Relaxed structures from a DFT study of interstitial Mg at the perfect basal screw dislocation in GaN (P63mc)

They can include metastable forms and reference structures, such as a clean host or a free molecule. Learned potentials proposed many of the starting structures, and made any amorphous part.

The defect in the dipole's cell (Ga288MgN288, charge +1, net moment 1 μB), relaxed in r2SCAN:
577
Lattice="16.6421 -15.5336 1.5917 16.5744 15.5336 -1.592 0 0 12.7345" pbc="T T T"
N 23.284 7.374 -0.738
Ga 10.365 8.08 -0.619
N 12.206 7.451 -0.467
Ga 21.446 8.065 -0.53
N 21.444 10.022 -0.507
Ga 12.213 10.658 -0.485
N 21.441 4.82 -0.396
Ga 12.219 5.5 -0.405
N 17.738 7.452 -0.404
Ga 15.898 8.087 -0.393
N 15.901 10.037 -0.403
Ga 17.741 10.673 -0.401
N 15.901 4.862 -0.295
Ga 17.736 5.503 -0.303
N 17.737 12.624 -0.332
Ga 15.9 13.258 -0.309
N 12.199 2.266 -0.166
N 17.679 2.263 -0.062
Ga 15.862 2.913 -0.106
Ga 21.305 2.869 -0.074
N 25.989 2.205 0.144
Ga 29.759 2.908 0.133
N 15.901 -0.326 0.167
Ga 12.232 0.321 0.193
Ga 17.725 0.315 0.166
N 22.97 2.069 0.187
N 3.865 2.271 0.197
Ga 15.915 -2.273 0.318
N 21.37 -0.405 0.297
N 12.241 -2.913 0.39
N 17.752 -2.918 0.356
N 10.422 -0.32 0.38
Ga 10.409 -2.263 0.526
Ga 21.415 -2.329 0.469
N 10.406 -5.491 0.633
Ga 23.173 0.21 0.565
Ga 7.611 2.904 0.561
N 7.615 4.854 0.614
Ga 26.053 5.486 0.565
Ga 23.303 -4.858 0.682
N 23.287 -2.894 0.678
Ga 24.2 8.069 0.833
N 27.01 -5.498 0.948
Ga 6.701 -4.848 0.918
N 6.69 -2.896 0.952
N 24.221 4.824 0.966
Ga 9.444 5.489 0.973
N 9.431 7.444 0.96
Ga 27.023 -2.306 1.081
N 20.505 7.442 1.08
Ga 13.135 8.083 1.132
N 13.139 10.032 1.114
Ga 20.507 10.672 1.099
N 28.857 -2.926 1.198
Ga 4.855 -2.271 1.165
N 27.048 -0.354 1.25
N 13.145 4.861 1.212
Ga 20.499 5.494 1.197
N 14.975 7.452 1.2
Ga 18.663 8.086 1.177
N 18.668 10.036 1.182
Ga 14.978 10.669 1.19
Ga 6.645 0.351 1.307
N 9.392 2.252 1.253
N 18.659 4.863 1.296
Ga 14.979 5.502 1.282
N 14.978 12.62 1.269
Ga 18.662 13.262 1.266
N 4.839 -0.322 1.379
N 32.54 -0.325 1.431
Ga 28.864 0.308 1.392
Ga 13.122 2.914 1.421
Ga 24.028 2.941 1.391
Ga 1.155 0.322 1.462
N 14.949 2.27 1.502
Ga 18.579 2.913 1.517
N 20.368 2.25 1.551
N 15.009 -13.271 1.688
Ga 18.689 -12.616 1.733
Ga 14.982 0.321 1.741
N 28.793 2.258 1.697
N 13.16 -0.321 1.802
N 18.64 -0.337 1.79
Ga 20.457 0.313 1.833
Ga 4.798 2.924 1.83
Ga 26.959 2.903 1.791
N 13.189 -10.681 1.935
N 18.703 -10.667 1.897
Ga 15.025 -10.033 1.89
N 14.998 -2.912 1.923
Ga 18.668 -2.284 1.945
Ga 20.538 -10.026 1.994
N 15.01 -8.085 1.977
Ga 13.174 -7.442 2.034
Ga 18.693 -7.448 2.007
N 18.688 -5.501 2.011
Ga 15.006 -4.859 1.992
Ga 13.162 -2.268 1.959
Ga 9.441 0.324 1.962
N 6.591 2.241 2.021
N 20.533 -8.078 2.102
N 13.169 -5.497 2.061
Ga 20.527 -4.877 2.101
N 20.506 -2.93 2.069
N 27.002 4.84 2.101
N 9.466 -8.099 2.188
Ga 9.469 -4.851 2.235
N 9.459 -2.903 2.157
N 24.27 -0.349 2.165
Ga 6.665 5.486 2.196
Ga 24.234 -7.455 2.314
N 24.237 -5.497 2.294
Ga 24.239 -2.295 2.299
N 7.633 -5.508 2.481
Ga 26.078 -4.877 2.534
Ga 7.638 -2.251 2.533
N 23.266 7.457 2.462
N 26.069 -2.925 2.627
N 10.389 4.853 2.606
Ga 23.249 5.526 2.558
Ga 10.367 8.077 2.568
N 7.684 -0.311 2.749
N 12.208 7.45 2.718
Ga 21.423 8.096 2.657
N 21.436 10.043 2.679
Ga 12.212 10.663 2.699
N 3.924 -2.91 2.753
Ga 29.785 -2.281 2.813
Ga 26.045 0.309 2.817
Ga 10.374 2.91 2.846
N 21.429 4.863 2.797
Ga 12.22 5.499 2.78
N 17.738 7.455 2.78
Ga 15.897 8.088 2.791
N 15.902 10.038 2.781
Ga 17.741 10.675 2.781
N 15.901 4.863 2.889
Ga 17.735 5.507 2.881
N 17.737 12.626 2.85
Ga 15.901 13.26 2.874
N 2.081 -0.322 3.03
N 29.796 -0.329 2.961
Ga 3.905 0.337 3.018
Ga 31.623 0.316 3.039
N 23.122 2.217 3.006
N 12.198 2.267 3.023
N 17.685 2.268 3.134
Ga 15.865 2.914 3.084
Ga 21.332 2.91 3.068
N 17.767 -13.266 3.299
Ga 15.943 -12.622 3.291
Ga 29.767 2.915 3.289
N 15.904 -0.323 3.353
Ga 12.231 0.322 3.378
Ga 17.728 0.321 3.353
N 3.865 2.271 3.38
N 25.984 2.269 3.4
N 15.947 -10.674 3.465
Ga 12.261 -10.031 3.546
Ga 17.782 -10.029 3.493
N 17.753 -2.912 3.543
Ga 15.916 -2.271 3.502
N 21.426 -0.334 3.469
N 21.467 -10.66 3.588
N 12.24 -8.083 3.627
N 17.771 -8.081 3.591
Ga 15.935 -7.443 3.569
N 15.928 -5.496 3.585
Ga 17.766 -4.861 3.595
N 12.24 -2.912 3.574
N 10.421 -0.318 3.563
Ga 23.238 0.319 3.623
Ga 21.464 -7.451 3.712
N 21.465 -5.499 3.706
Ga 12.243 -4.856 3.656
Ga 10.409 -2.259 3.707
Ga 21.443 -2.285 3.651
Ga 7.61 2.904 3.745
Ga 26.068 5.522 3.736
Ga 10.404 -7.438 3.764
N 10.403 -5.492 3.81
N 7.615 4.854 3.798
N 23.303 -8.093 3.884
Ga 23.302 -4.863 3.87
N 23.286 -2.907 3.871
Ga 24.211 8.126 4.017
N 27.014 -5.504 4.136
Ga 6.699 -4.844 4.094
N 6.689 -2.892 4.132
N 24.239 4.882 4.12
N 9.432 7.443 4.145
Ga 27.022 -2.278 4.246
Ga 9.444 5.489 4.158
Ga 4.854 -2.271 4.345
Ga 24.245 2.944 4.273
N 20.497 7.462 4.268
Ga 13.136 8.085 4.316
N 13.138 10.036 4.297
Ga 20.501 10.686 4.285
N 28.854 -2.919 4.379
N 27.044 -0.323 4.376
N 9.39 2.253 4.438
N 13.148 4.861 4.397
Ga 20.486 5.516 4.387
N 14.976 7.453 4.385
Ga 18.656 8.095 4.364
N 18.664 10.043 4.366
Ga 14.978 10.671 4.374
Ga 18.659 13.266 4.45
Ga 6.644 0.352 4.49
N 18.661 4.866 4.481
Ga 14.982 5.503 4.469
N 14.976 12.622 4.452
N 4.838 -0.321 4.562
N 32.542 -0.323 4.616
Ga 1.156 0.324 4.646
Ga 28.868 0.311 4.558
Ga 13.127 2.915 4.608
N 14.957 2.272 4.693
N 20.446 2.274 4.71
Ga 18.624 2.916 4.692
N 15.015 -13.268 4.858
Ga 18.688 -12.616 4.914
Ga 14.985 0.323 4.926
N 28.865 2.26 4.868
Ga 27.077 2.942 4.946
N 13.162 -0.319 4.986
N 18.67 -0.322 4.967
Ga 20.492 0.333 5.012
Ga 4.797 2.925 5.014
N 13.194 -10.673 5.107
N 18.703 -10.666 5.079
Ga 15.029 -10.029 5.067
N 14.999 -2.908 5.106
Ga 13.163 -2.265 5.141
Ga 18.679 -2.273 5.125
Ga 9.441 0.325 5.146
Ga 20.538 -10.026 5.178
N 15.011 -8.081 5.158
Ga 13.177 -7.437 5.209
Ga 18.696 -7.443 5.19
N 13.169 -5.492 5.241
N 18.694 -5.493 5.194
Ga 15.007 -4.856 5.174
N 20.52 -2.906 5.243
N 6.589 2.242 5.205
N 20.533 -8.078 5.286
Ga 20.533 -4.86 5.28
N 9.463 -2.89 5.338
N 24.29 -0.307 5.299
N 27.032 4.879 5.266
N 9.469 -8.067 5.37
Ga 9.476 -4.834 5.413
Ga 6.665 5.488 5.38
Ga 24.237 -7.454 5.498
N 24.242 -5.496 5.479
Ga 24.244 -2.263 5.463
N 23.262 7.514 5.624
N 7.639 -5.468 5.664
Ga 26.08 -4.863 5.712
Ga 7.638 -2.249 5.715
Ga 23.246 5.588 5.671
N 26.071 -2.907 5.798
N 10.389 4.854 5.79
Ga 10.366 8.082 5.75
Ga 21.417 8.119 5.841
N 3.922 -2.899 5.937
N 7.683 -0.308 5.933
N 12.206 7.452 5.901
N 21.432 10.062 5.864
Ga 12.211 10.666 5.882
Ga 29.783 -2.28 5.995
Ga 26.083 0.322 5.955
N 23.202 2.244 6.018
Ga 10.374 2.911 6.029
N 21.445 4.893 5.974
Ga 12.219 5.501 5.964
N 17.739 7.454 5.967
Ga 15.898 8.089 5.976
N 15.901 10.039 5.965
Ga 17.739 10.678 5.967
N 17.736 12.628 6.035
N 29.789 -0.327 6.14
N 15.909 4.863 6.075
Ga 17.742 5.505 6.07
Ga 15.899 13.261 6.059
N 2.079 -0.318 6.215
Ga 3.904 0.339 6.202
Ga 31.621 0.316 6.222
N 12.198 2.268 6.205
Ga 21.413 2.945 6.234
N 17.729 2.273 6.313
Ga 15.892 2.913 6.266
N 17.767 -13.264 6.48
Ga 15.942 -12.62 6.469
N 15.916 -0.318 6.533
Ga 17.743 0.324 6.531
N 26.146 2.275 6.511
Ga 29.789 2.917 6.479
N 15.946 -10.672 6.646
N 21.458 -0.31 6.646
Ga 12.232 0.324 6.562
N 3.864 2.273 6.563
Ga 12.287 -10.012 6.722
Ga 17.781 -10.028 6.675
N 17.758 -2.907 6.72
Ga 15.92 -2.268 6.683
N 10.422 -0.315 6.748
N 21.466 -10.658 6.771
N 12.253 -8.068 6.808
N 17.771 -8.08 6.772
Ga 15.935 -7.441 6.751
N 15.93 -5.493 6.767
Ga 17.768 -4.857 6.776
Ga 12.25 -4.848 6.839
N 12.243 -2.906 6.757
Ga 21.456 -2.271 6.83
Ga 23.27 0.367 6.759
Ga 10.421 -7.41 6.938
Ga 21.466 -7.449 6.891
N 21.47 -5.496 6.881
Ga 10.411 -2.256 6.892
Ga 7.61 2.905 6.928
Ga 26.127 5.586 6.9
N 10.409 -5.47 6.989
Ga 23.305 -4.854 7.048
N 23.296 -2.893 7.041
Ga 24.477 3.123 7.029
N 7.614 4.855 6.981
N 23.303 -8.091 7.068
N 24.271 5.043 7.193
Ga 24.217 8.127 7.196
N 27.011 -5.496 7.318
Ga 6.698 -4.831 7.283
N 6.689 -2.882 7.317
Ga 9.443 5.492 7.34
N 9.43 7.447 7.328
Ga 27.019 -2.274 7.422
Ga 4.852 -2.265 7.53
N 20.503 7.461 7.453
Ga 13.135 8.085 7.499
Ga 18.66 8.094 7.549
N 13.138 10.035 7.479
Ga 20.5 10.692 7.473
N 28.851 -2.915 7.563
N 27.032 -0.317 7.554
N 9.389 2.254 7.622
N 13.148 4.862 7.58
Ga 20.506 5.51 7.578
N 14.976 7.452 7.568
N 18.665 10.043 7.55
Ga 14.978 10.67 7.558
N 14.976 12.621 7.636
Ga 18.658 13.268 7.635
N 4.837 -0.317 7.747
Ga 28.867 0.305 7.742
Ga 6.644 0.353 7.674
N 18.679 4.862 7.667
Ga 14.983 5.502 7.651
N 32.539 -0.323 7.801
Ga 1.154 0.325 7.831
Ga 13.131 2.915 7.786
N 14.962 2.271 7.863
N 20.531 2.277 7.901
Ga 18.673 2.911 7.878
N 15.031 -13.269 8.046
Ga 18.687 -12.615 8.097
N 18.677 -0.321 8.143
Ga 14.99 0.323 8.106
N 28.888 2.252 8.061
N 13.166 -0.317 8.168
Ga 20.5 0.325 8.189
Ga 4.796 2.925 8.198
Ga 27.103 2.91 8.153
N 13.198 -10.671 8.292
N 18.701 -10.665 8.262
Ga 15.034 -10.027 8.253
N 15.014 -8.08 8.342
N 15.002 -2.907 8.287
Ga 13.166 -2.263 8.325
Ga 18.682 -2.275 8.304
Ga 9.441 0.326 8.331
Ga 20.537 -10.024 8.361
Ga 13.18 -7.433 8.397
Ga 18.694 -7.446 8.373
N 13.171 -5.489 8.427
N 18.692 -5.497 8.375
Ga 15.009 -4.854 8.358
N 20.519 -2.922 8.406
N 6.589 2.243 8.388
N 27.026 4.857 8.448
N 20.534 -8.075 8.467
N 9.495 -8.022 8.55
Ga 20.531 -4.871 8.453
N 9.463 -2.889 8.522
N 24.259 -0.28 8.487
Ga 9.479 -4.833 8.6
Ga 24.236 -2.259 8.636
Ga 6.664 5.488 8.563
Ga 24.235 -7.448 8.681
N 24.238 -5.488 8.662
N 7.641 -5.465 8.85
N 23.267 7.51 8.809
Ga 26.077 -4.859 8.894
Ga 7.638 -2.249 8.902
Ga 23.256 5.596 8.854
Ga 10.364 8.084 8.933
N 26.064 -2.898 8.978
N 10.388 4.855 8.972
Ga 21.42 8.116 9.025
N 21.433 10.058 9.047
N 3.921 -2.895 9.123
N 7.682 -0.308 9.119
Ga 26.065 0.294 9.143
Ga 12.219 5.501 9.146
N 12.205 7.453 9.084
N 17.74 7.452 9.148
N 15.902 10.038 9.149
Ga 12.212 10.661 9.066
Ga 29.782 -2.282 9.18
Ga 10.375 2.911 9.211
N 21.469 4.856 9.161
Ga 17.743 5.502 9.25
Ga 15.9 8.087 9.159
Ga 17.741 10.676 9.152
N 17.736 12.626 9.22
Ga 15.898 13.259 9.243
N 29.786 -0.33 9.327
N 15.908 4.862 9.256
N 2.077 -0.317 9.4
Ga 3.903 0.338 9.387
Ga 31.618 0.315 9.408
N 12.199 2.267 9.384
Ga 15.888 2.912 9.437
Ga 24.468 3.191 9.401
N 17.719 2.266 9.472
Ga 21.392 2.899 9.531
N 17.769 -13.263 9.667
Ga 15.944 -12.622 9.66
N 15.916 -0.321 9.714
Ga 12.233 0.322 9.744
Ga 17.744 0.318 9.712
N 26.117 2.228 9.749
N 3.864 2.272 9.749
Ga 29.785 2.914 9.682
N 15.944 -10.673 9.834
N 21.374 -0.386 9.834
Ga 12.289 -10.02 9.911
Ga 17.781 -10.03 9.86
Ga 15.935 -7.443 9.937
N 12.244 -2.906 9.94
N 17.758 -2.913 9.898
Ga 15.921 -2.27 9.866
N 10.423 -0.317 9.932
N 23.071 2.122 9.95
N 21.465 -10.658 9.955
N 12.253 -8.074 9.994
N 17.771 -8.083 9.955
N 15.928 -5.496 9.951
Ga 17.767 -4.862 9.958
Ga 12.252 -4.847 10.026
Ga 21.422 -2.32 10.016
Ga 23.167 0.226 9.963
Ga 10.426 -7.405 10.136
Ga 21.466 -7.448 10.075
N 21.47 -5.492 10.065
Ga 10.41 -2.259 10.078
Ga 7.61 2.904 10.111
Ga 26.113 5.552 10.098
N 23.303 -8.091 10.25
N 10.41 -5.468 10.181
Ga 23.307 -4.846 10.234
N 23.294 -2.874 10.231
N 7.614 4.854 10.164
N 24.292 4.886 10.348
Ga 24.213 8.089 10.401
N 27.008 -5.492 10.5
Ga 6.702 -4.841 10.472
N 6.69 -2.89 10.504
Ga 9.443 5.491 10.523
N 9.43 7.446 10.51
Ga 27.021 -2.29 10.607
N 20.505 7.446 10.632
N 28.852 -2.922 10.747
Ga 4.854 -2.27 10.717
N 27.034 -0.339 10.742
Ga 13.136 8.082 10.682
Ga 18.664 8.087 10.732
N 13.139 10.032 10.663
N 18.667 10.038 10.734
Ga 14.978 10.67 10.741
Ga 20.506 10.677 10.661
N 9.39 2.253 10.804
N 13.146 4.861 10.761
N 18.667 4.86 10.848
Ga 14.981 5.5 10.831
Ga 20.506 5.496 10.754
N 14.976 7.451 10.751
N 14.974 12.621 10.82
Ga 18.661 13.263 10.819
N 4.838 -0.321 10.931
Ga 28.862 0.309 10.925
Ga 6.644 0.351 10.858
N 32.536 -0.324 10.986
Ga 1.152 0.323 11.016
N 14.958 2.27 11.041
Ga 13.128 2.914 10.966
N 20.389 2.235 11.098
Ga 18.599 2.908 11.067
N 15.027 -13.27 11.237
N 28.847 2.257 11.249
Ga 18.686 -12.616 11.285
N 18.646 -0.34 11.337
Ga 14.988 0.321 11.287
N 18.701 -10.666 11.448
Ga 15.03 -10.03 11.441
N 13.165 -0.319 11.351
Ga 20.469 0.297 11.392
Ga 4.798 2.924 11.381
Ga 27.048 2.928 11.383
N 13.192 -10.674 11.485
Ga 20.537 -10.025 11.545
N 15.013 -8.083 11.527
Ga 15.008 -4.858 11.543
N 15.001 -2.911 11.47
Ga 13.166 -2.266 11.51
Ga 18.668 -2.287 11.493
Ga 9.441 0.324 11.514
Ga 18.691 -7.451 11.557
Ga 13.178 -7.439 11.585
N 13.17 -5.494 11.612
N 18.685 -5.505 11.56
Ga 20.524 -4.886 11.643
N 20.502 -2.944 11.601
Mg 24.352 1.985 11.58
N 6.59 2.241 11.572
N 9.489 -8.052 11.734
N 20.534 -8.075 11.651
N 9.461 -2.899 11.709
N 24.27 -0.253 11.735
N 27.009 4.858 11.655
Ga 6.665 5.486 11.746
N 24.238 -5.491 11.843
Ga 9.474 -4.846 11.79
Ga 24.238 -2.247 11.843
Ga 24.234 -7.451 11.864
N 7.637 -5.494 12.04
Ga 26.075 -4.86 12.081
Ga 7.638 -2.252 12.086
Ga 23.286 5.391 12.054
N 26.066 -2.897 12.171
N 10.388 4.854 12.156
N 3.923 -2.906 12.309
N 7.683 -0.311 12.302
Ga 29.779 -2.281 12.364
Ga 26.153 0.225 12.396
Ga 10.375 2.91 12.394
N 29.777 -0.328 12.513
N 2.08 -0.321 12.582
Ga 3.904 0.337 12.57
Ga 31.612 0.314 12.593
Ga 15.94 -12.624 12.85
N 17.765 -13.265 12.854
N 15.943 -10.675 13.02
Ga 17.779 -10.032 13.046
N 21.466 -10.659 13.138
Ga 12.275 -10.024 13.105
N 17.77 -8.084 13.142
Ga 15.933 -7.446 13.123
N 15.926 -5.498 13.137
Ga 17.764 -4.866 13.145
N 12.248 -8.08 13.18
Ga 12.246 -4.857 13.21
Ga 21.465 -7.451 13.261
Ga 10.412 -7.435 13.328
N 21.465 -5.497 13.255
N 23.303 -8.092 13.433
